Relaxed structures: P6/mmm VB2(10-11) on P-6m2 TaN(10-11)

1 cell of VB2(10-11) on 1 of TaN(10-11), with [1-210] along [1-210]; the film is strained by −1.8% and −3.2% in the plane and +1.1% along its normal. The learned potential PET-MAD placed the film on the substrate, for up to three pairs of terminations. DFT then relaxed up to 6 Å on each side of the interface, with the rest of the substrate held and the rest of the film rigid, and the same atoms of each slab alone.

The interface (12 B, 7 N, 7 Ta and 6 V atoms), relaxed in r2SCAN+rVV10:
32
Lattice="2.9305 0 0 1.4652 3.8392 0 0 0 38.4" pbc="T T F"
N 2.93 2.987 7.305
Ta 1.47 1.493 7.551
N 2.931 0.914 9.13
Ta 2.932 3.108 9.429
N 1.465 2.589 11.05
Ta 2.931 0.962 11.337
N 1.465 0.446 12.921
Ta 1.465 2.646 13.238
N 2.931 2.13 14.828
Ta 1.465 0.49 15.141
N 1.465 3.818 16.726
Ta 2.931 2.174 17.056
N 1.465 1.688 18.62
Ta 2.932 0.022 18.942
B 2.931 3.321 20.645
V 1.465 1.709 20.968
B 2.931 0.076 21.271
B 2.931 1.185 22.573
V 2.932 3.365 22.921
B 1.465 1.721 23.259
B 1.464 2.817 24.566
V 2.929 1.164 24.898
B 2.929 3.361 25.235
B 1.463 0.609 26.553
V 1.463 2.801 26.885
B 2.928 1.149 27.21
B 2.927 2.232 28.53
V 1.462 0.587 28.822
B 1.462 2.789 29.198
V 2.926 2.154 30.704
B 1.461 3.8 30.712
B 1.462 0.582 31.162

The strained slab of P6/mmm VB2(10-11) alone (12 B and 6 V atoms), relaxed in r2SCAN+rVV10:
18
Lattice="2.9305 0 0 1.4652 3.8392 0 0 0 24" pbc="T T F"
B 2.926 3.374 6.746
B 2.925 0.161 7.136
V 1.46 1.796 7.183
B 2.928 1.157 8.68
V 2.927 3.367 9.05
B 1.461 1.721 9.362
B 1.462 2.814 10.674
V 2.929 1.169 11.02
B 2.927 3.362 11.337
B 1.461 0.609 12.655
V 1.461 2.801 12.987
B 2.926 1.149 13.313
B 2.925 2.233 14.633
V 1.46 0.588 14.924
B 1.46 2.789 15.301
V 2.925 2.154 16.807
B 1.459 3.8 16.814
B 1.46 0.582 17.264
